Relaxed surfaces of Ba5Ru2O9I2 (R-3m)

Miller indices refer to the conventional cell with roughly a = 5.8 Å, c = 40.5 Å. A slab's termination, or an adsorbate's site, needn't be the most stable one. Unless it was free, the lattice is the bulk crystal's, which may come from another functional.

A (0001) slab (5 Ba, 2 I, 9 O and 2 Ru atoms), relaxed in r2SCAN+rVV10:
18
Lattice="5.7599 0 0 -2.8799 4.9882 0 0 0 26.9274" pbc="T T F"
I 0 0 7.85
Ba 0 3.325 9.351
O 2.88 0.085 11.193
O 1.514 2.451 11.193
O 4.246 2.451 11.193
Ba 0 0 11.365
Ru 2.88 1.663 12.209
O 1.44 0.831 13.464
O 4.32 0.831 13.464
Ba 0 3.325 13.464
O 2.88 3.325 13.464
Ru 0 0 14.718
Ba 2.88 1.663 15.562
O 0 1.577 15.734
O -1.514 4.2 15.734
O 1.514 4.2 15.734
Ba 0 3.325 17.576
I 2.88 1.663 19.078

A (0001) slab with H2O added as an adsorbate (5 Ba, 2 H, 2 I, 10 O and 2 Ru atoms), relaxed in r2SCAN+rVV10 with the first 13 atoms held:
21
Lattice="5.7599 0 0 -2.8799 4.9882 0 0 0 26.9274" pbc="T T F"
I 0 0 6.6
Ba 0 3.325 8.101
O 2.88 0.085 9.943
O 1.514 2.451 9.943
O 4.246 2.451 9.943
Ba 0 0 10.115
Ru 2.88 1.663 10.959
O 1.44 0.831 12.214
O 4.32 0.831 12.214
Ba 0 3.325 12.214
O 2.88 3.325 12.214
Ru 0 0 13.468
Ba 2.88 1.663 14.312
O 0.006 1.595 14.446
O -1.483 4.191 14.428
O 1.563 4.223 14.585
H 2.717 4.845 16.113
Ba -0.079 3.303 16.402
O 0.403 0.012 16.895
H 5.577 0.032 17.663
I 3.12 1.563 17.978

A (0001) slab with H2O added as an adsorbate (5 Ba, 2 H, 2 I, 10 O and 2 Ru atoms), relaxed in r2SCAN+rVV10 with the first 13 atoms held:
21
Lattice="5.7599 0 0 -2.8799 4.9882 0 0 0 26.9274" pbc="T T F"
I 0 0 6.6
Ba 0 3.325 8.101
O 2.88 0.085 9.943
O 1.514 2.451 9.943
O 4.246 2.451 9.943
Ba 0 0 10.115
Ru 2.88 1.663 10.959
O 1.44 0.831 12.214
O 4.32 0.831 12.214
Ba 0 3.325 12.214
O 2.88 3.325 12.214
Ru 0 0 13.468
Ba 2.88 1.663 14.312
O 0 1.575 14.486
O -1.516 4.201 14.485
O 1.516 4.201 14.486
Ba 0 3.325 16.339
I 2.882 1.633 17.837
O -0.004 3.08 19.227
H -0.771 2.55 19.477
H 0.767 2.552 19.473

A (0001) slab with H2O added as an adsorbate (5 Ba, 2 H, 2 I, 10 O and 2 Ru atoms), relaxed in r2SCAN+rVV10 with the first 13 atoms held:
21
Lattice="5.7599 0 0 -2.8799 4.9882 0 0 0 26.9274" pbc="T T F"
I 0 0 6.6
Ba 0 3.325 8.101
O 2.88 0.085 9.943
O 1.514 2.451 9.943
O 4.246 2.451 9.943
Ba 0 0 10.115
Ru 2.88 1.663 10.959
O 1.44 0.831 12.214
O 4.32 0.831 12.214
Ba 0 3.325 12.214
O 2.88 3.325 12.214
Ru 0 0 13.468
Ba 2.88 1.663 14.312
O 0.001 1.579 14.483
O -1.513 4.2 14.483
O 1.514 4.199 14.484
Ba -0.005 3.323 16.329
I 2.892 1.663 17.812
O 0.043 0.012 18.926
H 4.937 0.402 19.097
H 2.811 4.06 19.112
